Relaxed surfaces of BiRhSe (P213)

Miller indices refer to the conventional cell with roughly a = 6.3 Å. A slab's termination, or an adsorbate's site, needn't be the most stable one. Unless it was free, the lattice is the bulk crystal's, which may come from another functional.

A (100) slab with CO added as an adsorbate (8 Bi, 1 C, 1 O, 8 Rh and 8 Se atoms), relaxed in RPBE with the first 16 atoms held:
26
Lattice="6.4301 0 0 0 6.4301 0 0 0 25.7686" pbc="T T F"
Bi 2.252 2.2 5.989
Se 0.784 5.5 6.139
Rh 6.359 3.284 6.867
Rh 2.982 6.307 7.169
Se 3.956 3.939 7.473
Bi 5.547 0.794 7.609
Bi 0.846 4.136 9.213
Se 2.395 0.905 9.261
Rh 3.307 3.179 9.917
Rh 0.051 0.169 10.12
Se 5.636 2.497 10.8
Bi 4.019 5.671 10.842
Bi 2.411 2.456 12.426
Se 0.794 5.712 12.469
Rh 6.379 3.384 13.148
Rh 3.123 6.394 13.351
Bi 5.573 0.928 14.013
Se 4.023 4.065 14.053
Se 2.454 0.816 15.702
Bi 0.802 4.144 15.676
Rh 0.039 0.219 16.377
Rh 3.334 3.257 16.434
Se 5.688 2.422 17.192
Bi 4.099 5.768 17.413
C 2.723 3.013 18.17
O 2.376 2.861 19.267

A (100) slab (8 Bi, 8 Rh and 8 Se atoms), relaxed in RPBE with the first 16 atoms held:
24
Lattice="6.4301 0 0 0 6.4301 0 0 0 25.7686" pbc="T T F"
Bi 2.252 2.2 5.989
Se 0.784 5.5 6.139
Rh 6.359 3.284 6.867
Rh 2.982 6.307 7.169
Se 3.956 3.939 7.473
Bi 5.547 0.794 7.609
Bi 0.846 4.136 9.213
Se 2.395 0.905 9.261
Rh 3.307 3.179 9.917
Rh 0.051 0.169 10.12
Se 5.636 2.497 10.8
Bi 4.019 5.671 10.842
Bi 2.411 2.456 12.426
Se 0.794 5.712 12.469
Rh 6.379 3.384 13.148
Rh 3.123 6.394 13.351
Se 4.03 4.113 14.011
Bi 5.59 0.921 14.059
Bi 0.885 4.02 15.659
Se 2.482 0.731 15.788
Rh 3.45 3.102 16.115
Rh 0.079 0.079 16.408
Se 5.662 2.304 17.14
Bi 4.17 5.438 17.286
